Relaxed point defects in AgSn2Sb3 (Cc)

Each is one defect in a periodic cell, named by the atoms that it adds and removes. Nearby atoms may have rearranged, and its site needn't be the most stable one. Unless it was free, the lattice is the bulk crystal's, which may come from another functional.

One Ag vacancy (Ag7Sb24Sn16), relaxed in r2SCAN+rVV10:
47
Lattice="-9.1963 -6.8618 -7.4831 -15.7435 -13.7236 -0.0414 9.1963 20.5854 7.4831" pbc="T T T"
Sn -21.016 -17.171 -7.439
Sb -10.179 -7.712 -6.676
Sb -14.316 -10.36 -6.477
Ag -10.489 -7.945 -3.986
Ag -6.565 -1.155 -3.765
Sn -10.487 -3.393 -3.722
Sn -14.454 -10.383 -3.585
Sn -14.254 -5.734 -3.642
Sn -18.127 -12.633 -3.542
Sb -15.803 -7.982 -2.786
Sb -7.774 -3.374 -2.774
Sb -11.6 -5.788 -2.719
Sb -4.035 -1.12 -2.717
Sb -7.727 1.059 -2.709
Sb -3.828 3.467 -2.725
Sb -15.649 -12.567 -2.177
Ag -11.728 -5.702 -0.025
Ag -7.852 1.154 -0.019
Ag -3.981 7.967 -0.013
Sn -7.849 -3.407 0.104
Sn -11.701 -1.055 0.081
Sn -3.712 -1.127 0.15
Sn -7.689 5.743 0.089
Sn 0.14 5.686 0.123
Sn 0.005 10.311 0.132
Sn -3.837 3.438 0.16
Sb -13.412 1.14 0.833
Sb -12.984 -3.482 0.925
Sb -1.053 3.172 0.89
Sb -9.084 3.376 0.947
Sb -12.948 -7.907 0.993
Sb -9.054 -1.033 1.049
Sb -5.299 1.116 0.979
Sb -1.414 7.958 0.973
Sb -9.204 -5.743 1.054
Sb -5.09 5.785 1.175
Ag -9.168 -1.169 3.738
Sn 2.753 14.857 3.747
Sn -9.162 3.428 3.827
Sn -1.178 8.008 3.839
Sn 2.645 10.306 3.844
Ag -5.39 5.932 3.89
Sb -2.488 10.432 4.639
Sb -6.421 3.508 4.694
Sb -2.743 5.764 4.694
Sb 1.208 12.628 4.697
Sb 5.369 14.775 4.778

One Sn vacancy (Ag8Sb24Sn15), relaxed in r2SCAN+rVV10:
47
Lattice="-9.1963 -6.8618 -7.4831 -15.7435 -13.7236 -0.0414 9.1963 20.5854 7.4831" pbc="T T T"
Sb -14.353 -10.369 -6.448
Sb -10.442 -7.924 -6.114
Ag -6.523 -1.009 -3.851
Sn -18.35 -12.616 -3.75
Sn -14.488 -10.358 -3.554
Sb -10.59 -3.665 -3.407
Ag -11.02 -7.471 -3.328
Sn -13.727 -6.013 -3.187
Sb -7.783 -3.251 -2.827
Sb -15.726 -12.749 -2.677
Sb -15.817 -7.985 -2.697
Sb -4.014 -1.187 -2.688
Sb -3.873 3.482 -2.67
Sb -7.665 1.106 -2.569
Ag -11.867 -5.889 -0.923
Sn -7.871 -3.444 0.07
Sn -11.663 -1.156 0.106
Ag -7.732 1.13 0.144
Ag -0.143 1.073 0.07
Sn -11.794 3.389 0.14
Sn -7.766 5.737 0.08
Ag -3.928 7.986 0.07
Sn -3.806 -1.096 0.201
Sn -3.962 3.362 0.24
Sn 0.165 5.705 0.202
Sn 0.032 10.348 0.236
Sb -9.435 -5.754 0.789
Sb -12.855 -7.817 0.887
Sb -12.924 -3.642 0.86
Sb -13.273 1.076 0.962
Sb -9.048 3.351 1.025
Sb -9.023 -1.082 1.081
Sb -5.141 5.781 1.105
Sb -1.363 7.985 1.061
Sb -1.206 3.358 1.158
Sb -5.246 1.074 1.39
Ag -9.183 -1.17 3.771
Ag -5.292 5.62 3.809
Sn 2.597 10.328 3.814
Sn -9.061 3.362 3.909
Sn -1.101 8.013 3.913
Sn 2.701 14.87 3.88
Sb -2.68 5.728 4.715
Sb 1.025 12.666 4.702
Sb -6.284 3.288 4.807
Sb -2.521 10.405 4.754
Sb 5.352 14.761 4.857
